Relaxed crystal structures

Sn4TeSe3 (Pm), relaxed in optB86b-vdW:
{"group": "Pm", "cell": {"a": 4.553, "b": 4.255, "c": 11.723, "beta": 89.95}, "sites": [["Sn", "1a", 0, 0, 0], ["Sn", "1a", 0.2646, 0, 0.5169], ["Sn", "1b", 0.4344, 0.5, 0.2701], ["Sn", "1b", 0.7694, 0.5, 0.7731], ["Te", "1a", 0.8923, 0, 0.2522], ["Se", "1a", 0.3621, 0, 0.7516], ["Se", "1b", 0.3998, 0.5, 0.0338], ["Se", "1b", 0.8568, 0.5, 0.5403]]}

Sn4TeS3 (Pm), relaxed in optB86b-vdW:
{"group": "Pm", "cell": {"a": 4.575, "b": 4.111, "c": 11.37, "beta": 90.33}, "sites": [["Sn", "1a", 0, 0, 0], ["Sn", "1a", 0.2085, 0, 0.4713], ["Sn", "1b", 0.3961, 0.5, 0.7258], ["Sn", "1b", 0.7132, 0.5, 0.216], ["Te", "1a", 0.8565, 0, 0.7408], ["S", "1a", 0.3379, 0, 0.2418], ["S", "1b", 0.3644, 0.5, 0.9584], ["S", "1b", 0.8322, 0.5, 0.442]]}

PbSnS2 (Pmc21), relaxed in optB86b-vdW:
{"group": "Pmc2_1", "cell": {"a": 4.102, "b": 4.277, "c": 11.494}, "sites": [["Pb", "2a", 0, 0.1407, 0], ["Sn", "2b", 0.5, 0.3729, 0.2413], ["S", "2a", 0, 0.2211, 0.7562], ["S", "2b", 0.5, 0.305, 0.4646]]}
